Relaxed structures from a DFT study of F on O's site in amorphous In-Ga-Zn oxide (In:Ga:Zn = 1:3:6)

They can include metastable forms and reference structures, such as a clean host or a free molecule. Learned potentials proposed many of the starting structures, and made any amorphous part.

A periodic cell (FGa21In7O83Zn42, charge +1), relaxed in r2SCAN:
154
Lattice="12.533 0 0 0 12.533 0 0 0 12.533" pbc="T T T"
Zn 12.202 8.68 0.04
Ga 5.614 9.849 0.139
Zn 10.757 2.599 0.171
Ga 12.418 5.529 0.197
Zn 9.83 10.364 0.306
Zn 8.139 0.631 0.371
O 1.677 5.149 0.413
In 8.226 4.456 0.546
Zn 2.662 11.117 0.539
O 6.199 4.963 0.823
O 3.784 7.531 0.92
O 11.696 10.445 0.862
O 8.353 9.376 0.994
O 11.464 4.22 1.077
O 8.412 2.483 1.235
O 12.021 7.087 1.23
O 11.293 1.073 1.257
Zn 4.766 0.918 1.49
O 1.868 9.678 1.591
O 6.692 0.293 1.703
Zn 2.709 6.124 1.65
O 3.094 12.507 1.831
O 5.138 10.076 1.886
O 8.817 5.609 2.202
Zn 10.461 6.502 2.172
Zn 5.363 4.192 2.307
Zn 0.245 10.373 2.454
Zn 7.257 1.903 2.709
O 5.102 2.395 2.747
Zn 8.052 8.826 2.742
In 3.459 8.959 2.679
Zn 12.136 4.007 2.907
Zn 6.075 11.44 2.892
Ga 11.446 0.819 3.033
O 4.086 5.373 3.084
Zn 0.301 7.349 3.083
O 0.316 12.171 3.224
O 2.105 6.96 3.351
Ga 2.146 12.383 3.387
O 9.652 7.855 3.476
O 9.793 0.254 3.649
O 11.677 5.827 3.657
O 1.357 3.968 3.794
O 7.523 10.426 3.849
O 11.383 2.468 3.909
Ga 8.308 6.114 3.914
O 7.069 7.51 3.862
O 12.414 9.107 3.896
F 6.763 4.91 3.99
Zn 5.305 6.571 4.053
Ga 2.521 5.285 4.2
O 5.08 0.103 4.303
Ga 4.251 1.808 4.303
O 4.477 8.382 4.342
O 2.582 10.798 4.316
O 2.476 1.361 4.375
O 7.653 2.096 4.543
Ga 8.996 11.408 4.465
Zn 9.563 2.145 4.615
Ga 10.734 8.743 4.645
Zn 1.012 2.564 5.085
In 6.374 8.999 5.335
Zn 1.217 9.78 5.306
O 9.312 5.474 5.392
Ga 11.193 5.824 5.422
O 10.076 10.251 5.426
O 4.648 3.056 5.59
Zn 3.829 11.451 5.638
Zn 6.441 12.487 5.648
Zn 6.561 2.989 5.824
O 3.133 5.519 5.889
Zn 3.576 7.464 6.018
O 11.277 7.58 5.963
O 8.297 12.075 6.038
O 5.57 7.129 6.2
O 5.528 10.736 6.2
O 0 1.276 6.299
O 11.922 4.592 6.483
O 2.143 8.546 6.482
O 9.504 2.697 6.614
O 1.924 3.229 6.943
Ga 3.66 3.922 6.943
O 7.119 4.491 6.922
O 7.767 9.301 6.914
O 0.229 10.507 6.912
O 3.461 0.23 7.015
Ga 8.958 4.464 6.97
Zn 11.436 2.732 7.087
O 6.423 1.249 7.19
Ga 9.217 10.66 7.249
Ga 12.175 12.238 7.28
Zn 1.938 1.338 7.426
Ga 6.083 5.929 7.433
Zn 11.698 8.783 7.354
In 8.521 0.933 7.617
O 10.401 12.167 7.771
Zn 0.778 4.592 7.891
Zn 6.428 10.549 7.93
Ga 4.777 0.97 8.05
Zn 1.683 9.27 8.119
O 4.572 5.152 8.155
O 10.048 9.288 8.278
Zn 8.361 8.265 8.437
O 4.164 2.626 8.474
O 7.972 11.517 8.631
O 0.717 0.452 8.702
O 9.42 5.111 8.669
O 7.031 6.758 8.843
O 11.99 3.398 8.854
O 0.023 8.373 9.042
O 5.177 9.599 8.967
O 1.609 5.824 9.133
O 9.272 1.685 9.334
Zn 3.459 6.048 9.518
O 2.349 10.359 9.454
O 4.803 12.392 9.6
Zn 5.108 3.725 9.7
Ga 7.979 5.442 9.8
Zn 0.254 2.034 9.927
O 7.023 3.876 9.936
Ga 4.064 10.646 9.912
Zn 10.35 0.196 10.021
Zn 10.782 4.361 10.007
Zn 11.036 9.472 9.967
Zn 0.994 11.538 9.984
Ga 0.498 6.937 10.102
Zn 5.965 8.251 10.055
O 7.88 9.024 10.167
O 11.648 11.248 10.422
Ga 8.216 2.567 10.498
Zn 8.009 10.979 10.525
O 4.211 7.427 10.572
O 1.805 2.577 10.878
O 11.869 5.731 10.964
O 4.187 4.777 11.055
Ga 5.687 0.307 11.19
O 11.45 1.432 11.179
O 7.17 1.33 11.288
O 9.475 3.604 11.428
Zn 2.46 4.149 11.546
O 8.204 6.032 11.526
O 1.115 7.909 11.547
O 10.423 8.729 11.638
Zn 2.617 1.152 11.711
O 6.398 11.193 11.669
Zn 2.923 8.379 11.815
O 3.906 10.159 11.774
O 9.261 11.927 11.811
O 1.504 12.13 11.845
In 8.431 8.037 11.933
O 4.424 1.157 12.157
O 6.252 8.174 12.154
In 5.127 6.347 12.258
In 11.982 12.294 12.358

A periodic cell (FGa21In7O83Zn42, charge +1), relaxed in HSE06:
154
Lattice="12.533 0 0 0 12.533 0 0 0 12.533" pbc="T T T"
Zn 12.179 8.662 0.037
Ga 5.596 9.847 0.121
Zn 10.758 2.6 0.18
Ga 12.423 5.525 0.199
Zn 9.835 10.356 0.288
Zn 8.118 0.637 0.366
O 1.678 5.154 0.411
In 8.213 4.465 0.542
Zn 2.665 11.115 0.552
O 6.189 4.972 0.797
O 3.786 7.523 0.908
O 11.7 10.441 0.858
O 8.385 9.336 0.993
O 11.482 4.214 1.08
O 8.384 2.5 1.225
O 12.022 7.075 1.233
O 11.255 1.046 1.255
Zn 4.768 0.931 1.488
O 1.892 9.681 1.62
O 6.686 0.292 1.705
Zn 2.708 6.124 1.652
O 3.097 12.516 1.832
O 5.136 10.073 1.869
O 8.813 5.609 2.193
Zn 10.471 6.478 2.186
Zn 5.353 4.204 2.287
Zn 0.251 10.371 2.455
Zn 7.25 1.907 2.709
O 5.104 2.408 2.742
Zn 8.065 8.82 2.746
In 3.485 8.938 2.658
Zn 12.142 3.996 2.918
Zn 6.082 11.43 2.885
Ga 11.441 0.811 3.028
O 4.088 5.378 3.079
Zn 0.301 7.346 3.092
O 0.326 12.183 3.192
O 2.102 6.946 3.348
Ga 2.151 12.39 3.385
O 9.656 7.834 3.487
O 9.808 0.235 3.67
O 11.682 5.819 3.669
O 1.368 3.966 3.796
O 7.53 10.423 3.843
O 11.38 2.454 3.9
Ga 8.319 6.12 3.91
O 7.079 7.512 3.875
O 12.407 9.105 3.895
F 6.773 4.92 3.974
Zn 5.315 6.563 4.07
Ga 2.529 5.28 4.194
O 5.093 0.112 4.3
Ga 4.265 1.81 4.297
O 4.48 8.376 4.325
O 2.569 10.829 4.339
O 2.493 1.367 4.364
O 7.656 2.095 4.542
Ga 8.996 11.398 4.474
Zn 9.566 2.123 4.628
Ga 10.735 8.732 4.646
Zn 1.04 2.562 5.092
In 6.375 8.991 5.332
Zn 1.217 9.792 5.311
O 9.314 5.474 5.394
Ga 11.19 5.821 5.429
O 10.064 10.23 5.424
O 4.657 3.047 5.593
Zn 3.837 11.468 5.639
Zn 6.445 12.485 5.653
Zn 6.57 2.976 5.838
O 3.15 5.515 5.874
Zn 3.564 7.467 6.005
O 11.284 7.575 5.961
O 8.301 12.07 6.04
O 5.568 7.135 6.198
O 5.534 10.726 6.18
O 0.011 1.278 6.311
O 11.917 4.596 6.492
O 2.152 8.565 6.487
O 9.502 2.694 6.626
Ga 3.67 3.918 6.938
O 7.123 4.5 6.913
O 7.762 9.296 6.905
O 0.217 10.512 6.917
O 3.473 0.242 7.022
O 1.937 3.232 6.95
Ga 8.957 4.461 6.968
Zn 11.438 2.737 7.095
O 6.436 1.24 7.199
Ga 9.215 10.658 7.249
Ga 12.169 12.243 7.289
Zn 1.936 1.333 7.432
Ga 6.085 5.932 7.425
Zn 11.686 8.782 7.356
In 8.529 0.915 7.625
O 10.396 12.164 7.756
Zn 0.779 4.588 7.897
Zn 6.428 10.539 7.911
Ga 4.785 0.981 8.051
O 4.574 5.157 8.143
Zn 1.664 9.288 8.121
O 10.042 9.29 8.275
Zn 8.357 8.268 8.432
O 4.184 2.635 8.47
O 7.972 11.507 8.623
O 0.709 0.457 8.708
O 9.413 5.112 8.665
O 7.031 6.752 8.836
O 11.992 3.4 8.865
O 0.02 8.373 9.039
O 5.179 9.618 8.977
O 1.606 5.839 9.131
O 9.254 1.668 9.342
O 2.351 10.39 9.439
Zn 3.46 6.045 9.51
O 4.802 12.405 9.602
Zn 5.114 3.74 9.7
Ga 7.978 5.444 9.797
Zn 0.252 2.038 9.944
O 7.029 3.88 9.932
Ga 4.059 10.662 9.907
Zn 10.779 4.377 10.005
Zn 5.959 8.255 10.045
Zn 11.039 9.479 9.96
Zn 0.991 11.551 9.998
Zn 10.33 0.198 10.069
Ga 0.497 6.943 10.104
O 7.874 9.016 10.165
O 11.645 11.253 10.439
Ga 8.212 2.571 10.498
Zn 7.98 10.972 10.518
O 4.213 7.424 10.566
O 1.795 2.574 10.913
O 11.877 5.736 10.969
O 4.186 4.788 11.052
Ga 5.678 0.316 11.19
O 11.454 1.427 11.198
O 7.158 1.338 11.281
O 9.464 3.607 11.43
O 8.21 6.038 11.519
O 1.109 7.922 11.538
Zn 2.47 4.145 11.557
O 10.415 8.722 11.622
Zn 2.605 1.152 11.748
O 6.377 11.199 11.666
Zn 2.922 8.373 11.801
O 3.895 10.161 11.764
O 9.237 11.915 11.803
In 8.427 8.036 11.921
O 1.496 12.129 11.865
O 6.247 8.178 12.146
O 4.421 1.164 12.156
In 5.126 6.358 12.246
In 11.988 12.291 12.37

A periodic cell (FGa21In7O83Zn42, charge -1), relaxed in r2SCAN:
154
Lattice="12.533 0 0 0 12.533 0 0 0 12.533" pbc="T T T"
Zn 12.175 8.648 0.064
Zn 10.624 2.603 0.218
Ga 12.32 5.555 0.256
Ga 6.01 9.877 0.27
Zn 9.753 10.294 0.346
Zn 8.187 0.62 0.351
O 1.611 5.182 0.399
In 8.241 4.605 0.488
Zn 2.756 11.144 0.494
O 9.172 6.413 0.777
O 3.84 7.489 0.907
O 8.039 9.554 0.892
O 11.643 10.439 0.876
O 6.235 5.01 1.005
O 11.452 4.168 1.09
O 8.494 2.593 1.183
O 11.151 1.025 1.259
O 12.042 7.104 1.278
Zn 4.809 0.929 1.465
Zn 2.687 6.143 1.614
O 1.919 9.735 1.566
O 6.756 0.342 1.706
O 3.128 0.006 1.819
O 5.201 10.144 1.89
Zn 10.258 6.669 2.293
Zn 5.319 4.178 2.382
Zn 0.27 10.368 2.415
In 3.522 8.953 2.574
Zn 7.341 1.983 2.652
Zn 8.052 8.849 2.675
O 5.099 2.371 2.754
Zn 12.067 4.08 2.932
Zn 6.099 11.505 2.927
Ga 11.441 0.833 3.024
O 4.039 5.392 3.076
Zn 0.264 7.369 3.082
O 9.914 8.467 3.089
O 0.329 12.202 3.15
O 2.076 6.981 3.333
Ga 2.155 12.4 3.359
O 9.811 0.287 3.709
O 11.554 5.899 3.669
O 1.293 4.021 3.809
Ga 8.312 5.824 3.818
O 7.193 7.491 3.836
O 11.405 2.479 3.917
O 0.02 9.172 3.93
O 7.536 10.463 3.857
Zn 5.353 6.616 3.951
F 6.567 4.877 4.125
Ga 2.486 5.324 4.184
O 5.093 0.11 4.328
O 2.454 1.393 4.342
Ga 4.237 1.795 4.303
O 4.505 8.402 4.262
O 2.596 10.854 4.322
O 7.686 2.177 4.495
Ga 9.009 11.421 4.484
Ga 10.818 8.895 4.579
Zn 9.589 2.161 4.651
Zn 0.977 2.576 5.069
In 6.439 8.976 5.282
Zn 1.279 9.815 5.331
Ga 11.123 5.883 5.463
O 10.127 10.33 5.478
O 4.621 3.045 5.591
O 9.281 5.543 5.569
Zn 3.838 11.43 5.654
Zn 6.431 12.441 5.684
Zn 6.544 2.985 5.782
O 3.084 5.544 5.884
Zn 3.582 7.492 5.944
O 11.256 7.675 5.896
O 5.545 7.13 6.106
O 8.293 12.097 6.051
O 5.533 10.688 6.192
O 12.512 1.301 6.317
O 11.937 4.659 6.493
O 2.214 8.605 6.515
O 9.509 2.69 6.648
O 1.885 3.251 6.931
Ga 3.618 3.938 6.908
O 7.084 4.452 6.911
O 7.797 9.305 6.898
O 0.257 10.537 6.945
O 3.451 0.234 6.999
Ga 8.928 4.452 7.015
Zn 11.447 2.785 7.104
O 6.414 1.244 7.182
Ga 6.038 5.913 7.317
Zn 11.705 8.805 7.347
Ga 9.24 10.661 7.267
Ga 12.186 12.267 7.312
Zn 1.959 1.379 7.477
In 8.515 0.933 7.636
O 10.411 12.176 7.801
Zn 0.772 4.636 7.906
Zn 6.443 10.503 7.92
Ga 4.77 0.964 8.038
O 4.552 5.133 8.114
Zn 1.692 9.309 8.153
O 10.063 9.284 8.295
O 4.067 2.59 8.45
Zn 8.375 8.228 8.415
O 7.986 11.483 8.636
O 0.718 0.502 8.733
O 9.351 5.111 8.714
O 6.994 6.77 8.669
O 11.972 3.45 8.882
O 0.042 8.37 9.033
O 5.21 9.592 8.999
O 1.622 5.813 9.188
O 9.259 1.651 9.362
O 2.402 10.448 9.429
Zn 3.489 6.042 9.511
Ga 7.763 5.362 9.648
O 4.855 12.398 9.582
Zn 5.029 3.667 9.683
O 6.958 3.699 9.678
Zn 10.357 0.182 10.026
Zn 0.214 2.081 9.979
Zn 10.753 4.444 10.019
Zn 11.036 9.465 9.997
Ga 4.116 10.639 9.972
Zn 1.028 11.576 10.016
Zn 6.004 8.242 10.088
Ga 0.538 6.97 10.153
O 7.945 8.916 10.194
O 11.678 11.249 10.41
Ga 8.199 2.587 10.479
Zn 8.07 10.88 10.515
O 4.247 7.394 10.563
O 1.811 2.6 10.877
O 11.859 5.791 10.987
O 4.196 4.731 11.063
Ga 5.726 0.321 11.169
O 11.409 1.453 11.211
O 7.466 5.96 11.318
O 7.168 1.397 11.361
O 9.411 3.704 11.363
Zn 2.416 4.206 11.543
O 1.165 8.003 11.541
O 6.468 11.226 11.619
Zn 2.608 1.177 11.731
O 10.389 8.752 11.664
Zn 3.024 8.399 11.829
O 3.983 10.185 11.795
O 9.3 11.905 11.8
O 1.477 12.168 11.886
In 8.438 7.837 11.991
O 4.432 1.135 12.134
O 6.254 8.18 12.148
In 5.273 6.29 12.202
In 11.926 12.278 12.368

A periodic cell (FGa21In7O83Zn42, charge -1), relaxed in HSE06:
154
Lattice="12.533 0 0 0 12.533 0 0 0 12.533" pbc="T T T"
Zn 12.172 8.632 0.063
Zn 10.622 2.603 0.228
Ga 12.329 5.545 0.253
Ga 6.16 9.867 0.334
Zn 9.775 10.293 0.314
Zn 8.181 0.631 0.351
O 1.614 5.181 0.395
In 8.227 4.605 0.47
Zn 2.756 11.149 0.497
O 9.165 6.397 0.763
O 3.844 7.475 0.892
O 8.065 9.545 0.908
O 11.662 10.434 0.868
O 6.222 4.99 0.962
O 11.474 4.156 1.085
O 8.474 2.612 1.179
O 11.084 0.987 1.254
O 12.049 7.09 1.274
Zn 4.811 0.945 1.461
Zn 2.681 6.145 1.614
O 1.956 9.74 1.599
O 6.755 0.338 1.71
O 3.14 0.009 1.824
O 5.235 10.138 1.881
Zn 10.262 6.655 2.28
Zn 5.311 4.194 2.366
Zn 0.29 10.371 2.415
In 3.574 8.929 2.525
Zn 7.331 1.988 2.653
O 5.108 2.384 2.75
Zn 8.076 8.85 2.711
Zn 12.067 4.072 2.94
Zn 6.099 11.511 2.942
Ga 11.429 0.827 3.012
O 4.038 5.396 3.073
Zn 0.259 7.363 3.09
O 9.928 8.453 3.09
O 0.34 12.227 3.095
O 2.064 6.955 3.328
Ga 2.158 12.416 3.355
O 9.829 0.266 3.738
O 11.557 5.891 3.677
O 1.3 4.01 3.806
Ga 8.316 5.832 3.824
O 11.397 2.465 3.899
O 7.186 7.508 3.861
O 0.013 9.174 3.926
O 7.54 10.467 3.863
Zn 5.35 6.612 3.976
F 6.566 4.885 4.104
Ga 2.487 5.313 4.175
O 4.494 8.403 4.245
O 5.107 0.124 4.332
O 2.473 1.409 4.327
Ga 4.252 1.804 4.297
O 2.566 10.908 4.364
O 7.693 2.181 4.493
Ga 9.008 11.412 4.501
Ga 10.821 8.887 4.58
Zn 9.593 2.144 4.663
Zn 1 2.574 5.075
In 6.426 8.973 5.286
Zn 1.271 9.823 5.329
Ga 11.124 5.878 5.465
O 10.108 10.305 5.482
O 4.632 3.038 5.595
O 9.29 5.535 5.583
Zn 3.837 11.456 5.664
Zn 6.432 12.44 5.7
Zn 6.554 2.974 5.797
O 3.092 5.533 5.867
Zn 3.554 7.489 5.928
O 11.26 7.668 5.891
O 5.528 7.138 6.105
O 8.294 12.093 6.059
O 5.53 10.685 6.178
O 12.517 1.301 6.324
O 11.941 4.661 6.497
O 2.198 8.606 6.511
O 9.508 2.684 6.661
O 1.897 3.251 6.939
Ga 3.627 3.934 6.905
O 7.087 4.462 6.904
O 7.782 9.303 6.896
O 0.229 10.54 6.942
O 3.466 0.257 7.011
Ga 8.927 4.446 7.017
Zn 11.452 2.792 7.112
O 6.428 1.24 7.196
Ga 6.037 5.919 7.307
Zn 11.681 8.802 7.347
Ga 9.229 10.655 7.271
Ga 12.175 12.27 7.316
Zn 1.954 1.374 7.484
In 8.524 0.917 7.642
O 10.402 12.169 7.794
Zn 0.778 4.634 7.911
Zn 6.431 10.494 7.911
Ga 4.781 0.978 8.05
O 4.553 5.14 8.101
Zn 1.659 9.323 8.139
O 10.047 9.281 8.299
O 4.084 2.601 8.449
Zn 8.359 8.228 8.414
O 7.98 11.474 8.63
O 0.697 0.51 8.734
O 9.346 5.103 8.713
O 7.001 6.759 8.652
O 11.976 3.455 8.892
O 0.03 8.365 9.03
O 5.203 9.61 9.012
O 1.626 5.832 9.185
O 2.393 10.514 9.349
O 9.242 1.634 9.368
Zn 3.498 6.045 9.506
Ga 7.759 5.358 9.635
O 4.864 12.406 9.585
Zn 5.034 3.68 9.684
O 6.961 3.698 9.679
Zn 0.212 2.086 9.994
Zn 10.746 4.452 10.019
Zn 11.04 9.466 9.992
Ga 4.086 10.658 9.955
Zn 1.02 11.59 10.027
Zn 10.345 0.182 10.061
Zn 5.998 8.28 10.118
Ga 0.537 6.972 10.151
O 7.942 8.906 10.205
O 11.672 11.248 10.431
Ga 8.189 2.58 10.478
Zn 8.043 10.878 10.504
O 4.267 7.389 10.567
O 1.806 2.598 10.9
O 11.866 5.792 10.988
O 4.195 4.744 11.057
Ga 5.72 0.304 11.181
O 11.412 1.448 11.228
O 7.471 5.964 11.3
O 7.162 1.383 11.352
O 9.397 3.697 11.359
Zn 2.426 4.204 11.547
O 1.166 8.008 11.529
O 6.449 11.205 11.629
O 10.384 8.741 11.658
O 3.899 10.206 11.748
Zn 2.605 1.18 11.757
Zn 3.033 8.407 11.814
O 9.273 11.891 11.79
O 1.461 12.182 11.898
In 8.452 7.815 11.979
O 4.434 1.139 12.132
In 5.28 6.296 12.189
O 6.276 8.175 12.173
In 11.935 12.28 12.381
